Relaxed crystal structures

NbNiSn (F-43m), relaxed in r2SCAN:
{"group": "F-43m", "cell": {"a": 5.974}, "sites": [["Nb", "4a", 0, 0, 0], ["Sn", "4b", 0.5, 0.5, 0.5], ["Ni", "4c", 0.25, 0.25, 0.25]]}

Nb3Ni4Sb4 (P-43m), relaxed in r2SCAN:
{"group": "P-43m", "cell": {"a": 5.932}, "sites": [["Nb", "3c", 0, 0.5, 0.5], ["Sb", "1b", 0.5, 0.5, 0.5], ["Sb", "3d", 0.5, 0, 0], ["Ni", "4e", 0.2557, 0.2557, 0.2557]]}

NbNi2ZnSb2 (I-42d), relaxed in r2SCAN:
{"group": "I-42d", "cell": {"a": 5.951, "c": 11.907}, "sites": [["Nb", "4a", 0, 0, 0], ["Zn", "4b", 0, 0, 0.5], ["Ni", "8d", 0.2427, 0.25, 0.125], ["Sb", "8c", 0, 0, 0.2539]]}

Nb3Ni4Sb4 (Pmm2), no spin, relaxed in r2SCAN:
{"group": "Pmm2", "cell": {"a": 4.176, "b": 8.403, "c": 5.919}, "sites": [["Nb", "1b", 0, 0.5, 0], ["Nb", "2h", 0.5, 0.249, 0.512], ["Sb", "1a", 0, 0, 0.5224], ["Sb", "1b", 0, 0.5, 0.5021], ["Sb", "2h", 0.5, 0.2324, 0.0111], ["Ni", "1c", 0.5, 0, 0.2891], ["Ni", "1d", 0.5, 0.5, 0.2457], ["Ni", "2g", 0, 0.2538, 0.7545]]}

Nb2Ni3Sb3 (Imm2), relaxed in r2SCAN:
{"group": "Imm2", "cell": {"a": 4.151, "b": 12.519, "c": 5.915}, "sites": [["Nb", "4d", 0, 0.3318, 0], ["Sb", "2a", 0, 0, 0.5108], ["Sb", "4d", 0, 0.3479, 0.4979], ["Ni", "2b", 0, 0.5, 0.7774], ["Ni", "4d", 0, 0.1744, 0.7392]]}

Nb3Ni4Ge2Sb2 (Pmm2), relaxed in r2SCAN:
{"group": "Pmm2", "cell": {"a": 4.032, "b": 8.123, "c": 5.896}, "sites": [["Nb", "1b", 0, 0.5, 0], ["Nb", "2h", 0.5, 0.2474, 0.5016], ["Ge", "1a", 0, 0, 0.5112], ["Ge", "1b", 0, 0.5, 0.4967], ["Sb", "2h", 0.5, 0.2256, 0.0018], ["Ni", "1c", 0.5, 0, 0.2866], ["Ni", "1d", 0.5, 0.5, 0.2487], ["Ni", "2g", 0, 0.2593, 0.74]]}
